Relaxed structures: P42/mnm SnO2(100) on P21 Te2O5(100)

5 cells of SnO2(100) on 2 of Te2O5(100), with [010] along [010]; the film is strained by −1.4% and −1.5% in the plane and +1.8% along its normal. The learned potential PET-MAD placed the film on the substrate, for up to three pairs of terminations. DFT then relaxed up to 6 Å on each side of the interface, with the rest of the substrate held and the rest of the film rigid, and the same atoms of each slab alone.

The interface (160 O, 40 Sn and 32 Te atoms), relaxed in r2SCAN+rVV10:
232
Lattice="4.6808 0 0 0 15.8053 0 0 0 53.76" pbc="T T F"
O 1.704 5.208 6.718
O 1.704 13.111 6.718
O 0.927 2.917 7.91
O 0.927 10.819 7.91
Te 1.797 4.562 8.377
Te 1.797 12.464 8.377
Te 0.091 1.402 8.931
O 2.829 6.149 8.934
Te 0.091 9.305 8.931
O 2.829 14.052 8.934
O 1.78 0.601 9.098
O 1.78 8.504 9.098
O 3.09 3.527 9.4
O 3.09 11.429 9.4
O 0.649 5.089 9.838
O 0.649 12.991 9.838
O 4.097 0.105 10.472
O 0.486 2.457 10.512
Te 2.425 7.148 10.516
O 4.097 8.008 10.472
O 0.486 10.359 10.512
Te 2.425 15.051 10.516
Te 4.166 3.996 11.03
Te 4.166 11.899 11.03
O 3.304 5.565 11.542
O 3.304 13.467 11.542
O 3.054 2.798 12.071
O 3.054 10.7 12.071
O 0.733 4.26 12.464
O 0.733 12.162 12.464
O 0.985 1.481 13.104
O 0.985 9.383 13.104
Te 1.836 3.074 13.543
Te 1.836 10.977 13.543
O 2.779 4.661 14.045
O 2.779 12.563 14.045
Te 0.009 7.883 14.128
Te 0.009 15.786 14.128
O 1.652 6.994 14.214
O 1.652 14.896 14.214
O 3.064 2.071 14.685
O 3.064 9.974 14.685
O 0.724 3.552 15.074
O 0.724 11.454 15.074
O 3.993 6.532 15.545
O 3.993 14.434 15.545
Te 2.35 5.642 15.63
Te 2.35 13.545 15.63
O 0.438 0.962 15.714
O 0.438 8.865 15.714
Te 4.176 2.549 16.215
Te 4.176 10.452 16.215
O 3.325 4.142 16.654
O 3.325 12.045 16.654
O 3.051 1.407 17.281
O 3.051 9.309 17.281
O 0.71 2.811 17.661
O 0.71 10.713 17.661
O 0.985 0.075 18.288
O 0.985 7.978 18.288
Te 1.836 1.668 18.727
Te 1.836 9.571 18.727
O 2.779 3.255 19.228
O 2.779 11.157 19.228
Te 0.009 6.478 19.312
Te 0.009 14.38 19.312
O 1.652 5.588 19.397
O 1.652 13.491 19.397
O 3.064 0.666 19.868
O 3.064 8.568 19.868
O 0.724 2.146 20.257
O 0.724 10.049 20.257
O 3.993 5.126 20.728
O 3.993 13.029 20.728
Te 2.35 4.237 20.814
Te 2.35 12.139 20.814
O 0.438 7.459 20.897
O 0.438 15.362 20.897
Te 4.176 1.143 21.399
Te 4.176 9.046 21.399
O 3.325 2.736 21.838
O 3.325 10.639 21.838
O 3.084 0.033 22.525
O 3.069 7.856 22.461
O 0.722 9.315 22.81
O 0.715 1.388 22.906
O 1.077 14.487 23.259
O 0.965 6.586 23.389
O 1.329 11.919 23.814
Te 1.816 8.164 23.885
Te 1.84 0.218 23.998
Te 4.484 13.105 23.951
O 1.201 4.151 24.326
O 2.783 9.714 24.324
Te 4.372 5.369 24.445
O 2.717 1.824 24.607
O 3.159 14.866 24.985
O 3.012 7.253 25.134
O 3.712 11.792 25.285
O 0.638 8.792 25.372
Te 2.01 11.062 25.453
O 0.737 0.421 25.6
O 0.638 13.607 25.641
Te 1.902 3.11 25.808
O 3.55 4.02 25.858
O 0.483 6.249 25.927
Te 4.233 7.841 26.665
Te 4.295 14.88 26.658
O 3.276 9.414 27.152
O 3.418 0.506 27.436
O 3.326 13.449 27.388
O 3.416 6.578 27.708
O 0.933 8.135 28.008
O 1.283 11.395 27.969
O 1.247 2.019 28.118
O 1.241 4.904 28.09
O 0.961 14.714 28.052
Sn 2.05 9.823 28.93
Sn 2.053 12.998 28.916
Sn 2.046 0.423 29.004
Sn 1.927 6.553 29.023
Sn 1.944 3.495 29.254
O 2.87 8.235 29.889
O 3.031 11.408 29.854
O 2.915 14.603 29.899
O 3.028 1.949 30.004
O 2.952 5.066 30.066
O 0.602 9.814 30.427
O 0.631 13.005 30.436
O 0.627 0.362 30.528
O 0.568 6.657 30.531
O 0.598 3.507 30.695
Sn 4.336 8.273 31.4
Sn 4.386 11.417 31.384
Sn 4.371 14.561 31.396
Sn 4.355 1.899 31.52
Sn 4.328 5.104 31.529
O 3.432 9.849 32.339
O 3.438 12.987 32.332
O 3.427 0.311 32.378
O 3.422 3.495 32.428
O 3.424 6.713 32.387
O 1.085 8.258 32.908
O 1.097 11.412 32.903
O 1.088 14.566 32.918
O 1.091 1.918 32.961
O 1.084 5.1 32.959
Sn 2.01 0.348 33.859
Sn 2.01 3.509 33.859
Sn 2.01 6.67 33.859
Sn 2.01 9.831 33.859
Sn 2.01 12.992 33.859
O 2.91 1.934 34.811
O 2.91 5.095 34.811
O 2.91 8.256 34.811
O 2.91 11.417 34.811
O 2.91 14.578 34.811
O 0.571 0.353 35.328
O 0.571 3.514 35.328
O 0.571 6.675 35.328
O 0.571 9.836 35.328
O 0.571 12.998 35.328
Sn 4.35 1.929 36.279
Sn 4.35 5.09 36.279
Sn 4.35 8.251 36.279
Sn 4.35 11.412 36.279
Sn 4.35 14.573 36.279
O 3.446 0.343 37.228
O 3.446 3.504 37.228
O 3.446 6.665 37.228
O 3.446 9.826 37.228
O 3.446 12.987 37.228
O 1.106 1.924 37.75
O 1.106 5.085 37.75
O 1.106 8.246 37.75
O 1.106 11.407 37.75
O 1.106 14.568 37.75
Sn 2.01 0.348 38.698
Sn 2.01 3.509 38.698
Sn 2.01 6.67 38.698
Sn 2.01 9.831 38.698
Sn 2.01 12.992 38.698
O 2.91 1.934 39.65
O 2.91 5.095 39.65
O 2.91 8.256 39.65
O 2.91 11.417 39.65
O 2.91 14.578 39.65
O 0.571 0.353 40.167
O 0.571 3.514 40.167
O 0.571 6.675 40.167
O 0.571 9.836 40.167
O 0.571 12.998 40.167
Sn 4.35 1.929 41.118
Sn 4.35 5.09 41.118
Sn 4.35 8.251 41.118
Sn 4.35 11.412 41.118
Sn 4.35 14.573 41.118
O 3.42 0.348 42.034
O 3.42 3.509 42.034
O 3.42 6.67 42.034
O 3.42 9.831 42.034
O 3.42 12.992 42.034
O 1.075 1.928 42.623
O 1.075 5.09 42.623
O 1.075 8.251 42.623
O 1.075 11.412 42.623
O 1.075 14.573 42.623
Sn 2.019 0.348 43.533
Sn 2.019 3.509 43.533
Sn 2.019 6.67 43.533
Sn 2.019 9.831 43.533
Sn 2.019 12.992 43.533
O 3.003 1.929 44.41
O 3.003 5.09 44.41
O 3.003 8.251 44.41
O 3.003 11.412 44.41
O 3.003 14.573 44.41
O 0.732 0.348 45.118
O 0.732 3.509 45.118
O 0.732 6.67 45.118
O 0.732 9.831 45.118
O 0.732 12.992 45.118
Sn 4.301 1.929 45.971
Sn 4.301 5.09 45.971
Sn 4.301 8.251 45.971
Sn 4.301 11.412 45.971
Sn 4.301 14.573 45.971
O 3.682 0.348 47.008
O 3.682 3.509 47.008
O 3.682 6.67 47.008
O 3.682 9.831 47.008
O 3.682 12.992 47.008

The strained slab of P42/mnm SnO2(100) alone (80 O and 40 Sn atoms), relaxed in r2SCAN+rVV10:
120
Lattice="4.6808 0 0 0 15.8053 0 0 0 33.6" pbc="T T F"
O 1.327 1.931 7.288
O 1.327 5.091 7.288
O 1.327 8.252 7.289
O 1.327 11.414 7.289
O 1.327 14.575 7.289
Sn 1.952 0.35 8.323
Sn 1.952 3.511 8.323
Sn 1.952 6.672 8.323
Sn 1.952 9.833 8.323
Sn 1.952 12.995 8.323
O 3.07 1.931 9.173
O 3.07 5.091 9.173
O 3.069 8.252 9.173
O 3.07 11.414 9.173
O 3.07 14.575 9.173
O 0.659 0.35 9.88
O 0.659 3.511 9.88
O 0.659 6.672 9.88
O 0.659 9.833 9.881
O 0.659 12.994 9.881
Sn 4.353 1.931 10.758
Sn 4.353 5.091 10.758
Sn 4.353 8.253 10.758
Sn 4.353 11.414 10.758
Sn 4.353 14.575 10.758
O 3.41 0.35 11.67
O 3.41 3.511 11.67
O 3.41 6.672 11.67
O 3.41 9.833 11.67
O 3.41 12.994 11.67
O 1.074 1.93 12.254
O 1.074 5.091 12.254
O 1.074 8.252 12.254
O 1.074 11.413 12.254
O 1.074 14.574 12.254
Sn 2.006 0.349 13.171
Sn 2.006 3.51 13.171
Sn 2.006 6.671 13.171
Sn 2.006 9.833 13.171
Sn 2.006 12.994 13.171
O 2.906 1.935 14.123
O 2.906 5.096 14.123
O 2.906 8.257 14.123
O 2.906 11.418 14.123
O 2.906 14.579 14.123
O 0.566 0.355 14.64
O 0.566 3.516 14.64
O 0.566 6.677 14.64
O 0.566 9.838 14.64
O 0.566 12.999 14.64
Sn 4.346 1.93 15.591
Sn 4.346 5.091 15.591
Sn 4.346 8.252 15.591
Sn 4.346 11.413 15.591
Sn 4.346 14.574 15.591
O 3.442 0.345 16.539
O 3.442 3.506 16.539
O 3.442 6.667 16.539
O 3.442 9.828 16.539
O 3.442 12.989 16.539
O 1.102 1.925 17.061
O 1.102 5.086 17.061
O 1.102 8.247 17.061
O 1.102 11.408 17.061
O 1.102 14.569 17.061
Sn 2.006 0.349 18.01
Sn 2.006 3.51 18.01
Sn 2.006 6.671 18.01
Sn 2.006 9.833 18.01
Sn 2.006 12.994 18.01
O 2.906 1.935 18.962
O 2.906 5.096 18.962
O 2.906 8.257 18.962
O 2.906 11.418 18.962
O 2.906 14.579 18.962
O 0.566 0.355 19.479
O 0.566 3.516 19.479
O 0.566 6.677 19.479
O 0.566 9.838 19.479
O 0.566 12.999 19.479
Sn 4.346 1.93 20.429
Sn 4.346 5.091 20.429
Sn 4.346 8.252 20.429
Sn 4.346 11.413 20.429
Sn 4.346 14.574 20.429
O 3.415 0.35 21.345
O 3.415 3.511 21.345
O 3.415 6.672 21.345
O 3.415 9.833 21.345
O 3.415 12.994 21.345
O 1.07 1.93 21.934
O 1.07 5.091 21.934
O 1.07 8.252 21.934
O 1.07 11.413 21.934
O 1.07 14.574 21.934
Sn 2.015 0.349 22.845
Sn 2.015 3.51 22.845
Sn 2.015 6.671 22.845
Sn 2.015 9.832 22.845
Sn 2.015 12.993 22.845
O 2.999 1.93 23.721
O 2.999 5.091 23.721
O 2.999 8.252 23.721
O 2.999 11.414 23.721
O 2.999 14.575 23.721
O 0.727 0.35 24.43
O 0.727 3.511 24.43
O 0.727 6.672 24.43
O 0.727 9.833 24.43
O 0.727 12.994 24.43
Sn 4.297 1.93 25.283
Sn 4.297 5.091 25.283
Sn 4.297 8.252 25.283
Sn 4.297 11.413 25.283
Sn 4.297 14.574 25.283
O 3.677 0.349 26.319
O 3.677 3.51 26.319
O 3.677 6.671 26.319
O 3.677 9.832 26.319
O 3.677 12.994 26.319

The interface (160 O, 40 Sn and 32 Te atoms), relaxed in r2SCAN+rVV10:
232
Lattice="4.6808 0 0 0 15.8053 0 0 0 53.76" pbc="T T F"
O 2.295 4.751 6.668
O 2.295 12.654 6.668
O 0.811 2.86 7.93
O 0.811 10.763 7.93
Te 1.845 4.409 8.359
Te 1.845 12.311 8.359
O 2.746 6.081 8.901
O 2.746 13.983 8.901
Te 4.62 1.364 8.965
Te 4.62 9.267 8.965
O 1.593 0.471 9.069
O 1.593 8.374 9.069
O 3.033 3.404 9.495
O 3.033 11.306 9.495
O 0.617 5 9.775
O 0.617 12.902 9.775
O 3.911 0.094 10.494
O 0.459 2.379 10.542
Te 2.284 7.048 10.491
O 3.911 7.997 10.494
O 0.459 10.282 10.542
Te 2.284 14.95 10.491
Te 4.17 3.946 11.051
Te 4.17 11.849 11.051
O 3.298 5.524 11.512
O 3.298 13.427 11.512
O 3.079 2.778 12.138
O 3.079 10.681 12.138
O 0.756 4.254 12.459
O 0.756 12.156 12.459
O 0.985 1.481 13.137
O 0.985 9.383 13.137
Te 1.836 3.074 13.576
Te 1.836 10.977 13.576
O 2.779 4.661 14.078
O 2.779 12.563 14.078
O 1.652 6.994 14.247
Te 0.009 7.883 14.161
O 1.652 14.896 14.247
Te 0.009 15.786 14.161
O 3.064 2.071 14.718
O 3.064 9.974 14.718
O 0.724 3.552 15.107
O 0.724 11.454 15.107
O 3.993 6.532 15.578
O 3.993 14.434 15.578
O 0.438 0.962 15.747
Te 2.35 5.642 15.663
O 0.438 8.865 15.747
Te 2.35 13.545 15.663
Te 4.176 2.549 16.248
Te 4.176 10.452 16.248
O 3.325 4.142 16.687
O 3.325 12.045 16.687
O 3.051 1.407 17.314
O 3.051 9.309 17.314
O 0.71 2.811 17.694
O 0.71 10.713 17.694
O 0.985 0.075 18.321
O 0.985 7.978 18.321
Te 1.836 1.668 18.759
Te 1.836 9.571 18.759
O 2.779 3.255 19.261
Te 0.009 6.478 19.345
O 2.779 11.157 19.261
Te 0.009 14.38 19.345
O 1.652 5.588 19.43
O 1.652 13.491 19.43
O 3.064 0.666 19.901
O 3.064 8.568 19.901
O 0.724 2.146 20.29
O 0.724 10.049 20.29
Te 2.35 4.237 20.846
O 3.993 5.126 20.761
Te 2.35 12.139 20.846
O 3.993 13.029 20.761
O 0.438 7.459 20.93
O 0.438 15.362 20.93
Te 4.176 1.143 21.432
Te 4.176 9.046 21.432
O 3.325 2.736 21.87
O 3.325 10.639 21.87
O 3.065 15.767 22.501
O 3.086 7.937 22.563
O 0.724 1.419 22.843
O 0.715 9.298 22.938
O 1.077 6.596 23.306
O 0.968 14.498 23.44
Te 1.817 0.275 23.928
O 1.376 4.036 23.889
Te 4.516 5.197 24.018
Te 1.84 8.134 24.037
O 2.797 1.819 24.362
O 1.228 12.077 24.396
Te 4.386 13.279 24.511
O 2.73 9.738 24.637
O 3.153 6.981 25.027
O 3.01 15.171 25.179
O 0.638 0.911 25.415
O 3.764 3.867 25.352
Te 2.053 3.155 25.525
O 0.732 8.35 25.641
O 0.637 5.737 25.704
Te 1.926 11.009 25.861
O 3.573 11.917 25.918
O 0.487 14.175 25.99
Te 4.28 7.009 26.702
Te 4.226 15.771 26.711
O 3.263 1.544 27.192
O 3.305 5.577 27.431
O 3.392 8.441 27.472
O 3.4 14.519 27.759
O 1.266 3.53 28.021
O 0.919 0.272 28.06
O 0.941 6.847 28.105
O 1.227 12.849 28.149
O 1.224 9.958 28.182
Sn 2.032 1.96 28.988
Sn 2.036 5.134 28.968
Sn 2.029 8.363 29.057
Sn 1.913 14.498 29.078
Sn 1.926 11.439 29.311
O 2.857 0.375 29.942
O 3.015 3.545 29.91
O 2.899 6.74 29.951
O 3.014 9.891 30.054
O 2.934 13.011 30.123
O 0.585 1.955 30.486
O 0.614 5.145 30.489
O 0.613 8.307 30.587
O 0.552 14.602 30.587
O 0.584 11.451 30.759
Sn 4.366 3.558 31.441
Sn 4.318 0.411 31.458
Sn 4.352 6.702 31.451
Sn 4.335 9.842 31.576
Sn 4.309 13.051 31.585
O 3.411 1.988 32.394
O 3.416 5.13 32.387
O 3.408 8.254 32.437
O 3.401 14.659 32.444
O 3.401 11.441 32.484
O 1.065 0.399 32.967
O 1.079 3.553 32.961
O 1.068 6.706 32.975
O 1.069 9.863 33.02
O 1.065 13.046 33.014
Sn 1.991 1.971 33.916
Sn 1.991 5.132 33.916
Sn 1.991 8.293 33.916
Sn 1.991 11.454 33.916
Sn 1.991 14.616 33.916
O 2.892 0.396 34.868
O 2.892 3.557 34.868
O 2.892 6.718 34.868
O 2.892 9.879 34.868
O 2.892 13.04 34.868
O 0.552 1.977 35.386
O 0.552 5.138 35.386
O 0.552 8.299 35.386
O 0.552 11.46 35.386
O 0.552 14.621 35.386
Sn 4.331 0.391 36.336
Sn 4.331 3.552 36.336
Sn 4.331 6.713 36.336
Sn 4.331 9.874 36.336
Sn 4.331 13.035 36.336
O 3.428 1.967 37.285
O 3.428 5.128 37.285
O 3.428 8.289 37.285
O 3.428 11.45 37.285
O 3.428 14.611 37.285
O 1.087 0.386 37.807
O 1.087 3.547 37.807
O 1.087 6.708 37.807
O 1.087 9.869 37.807
O 1.087 13.03 37.807
Sn 1.991 1.971 38.755
Sn 1.991 5.132 38.755
Sn 1.991 8.293 38.755
Sn 1.991 11.454 38.755
Sn 1.991 14.616 38.755
O 2.892 0.396 39.707
O 2.892 3.557 39.707
O 2.892 6.718 39.707
O 2.892 9.879 39.707
O 2.892 13.04 39.707
O 0.552 1.977 40.224
O 0.552 5.138 40.224
O 0.552 8.299 40.224
O 0.552 11.46 40.224
O 0.552 14.621 40.224
Sn 4.331 0.391 41.175
Sn 4.331 3.552 41.175
Sn 4.331 6.713 41.175
Sn 4.331 9.874 41.175
Sn 4.331 13.035 41.175
O 3.401 1.972 42.091
O 3.401 5.133 42.091
O 3.401 8.294 42.091
O 3.401 11.455 42.091
O 3.401 14.616 42.091
O 1.056 0.391 42.68
O 1.056 3.552 42.68
O 1.056 6.713 42.68
O 1.056 9.874 42.68
O 1.056 13.035 42.68
Sn 2 1.971 43.591
Sn 2 5.132 43.591
Sn 2 8.293 43.591
Sn 2 11.454 43.591
Sn 2 14.615 43.591
O 2.984 0.391 44.467
O 2.984 3.552 44.467
O 2.984 6.713 44.467
O 2.984 9.874 44.467
O 2.984 13.035 44.467
O 0.713 1.972 45.175
O 0.713 5.133 45.175
O 0.713 8.294 45.175
O 0.713 11.455 45.175
O 0.713 14.616 45.175
Sn 4.282 0.391 46.029
Sn 4.282 3.552 46.029
Sn 4.282 6.713 46.029
Sn 4.282 9.874 46.029
Sn 4.282 13.035 46.029
O 3.663 1.971 47.065
O 3.663 5.132 47.065
O 3.663 8.293 47.065
O 3.663 11.454 47.065
O 3.663 14.616 47.065
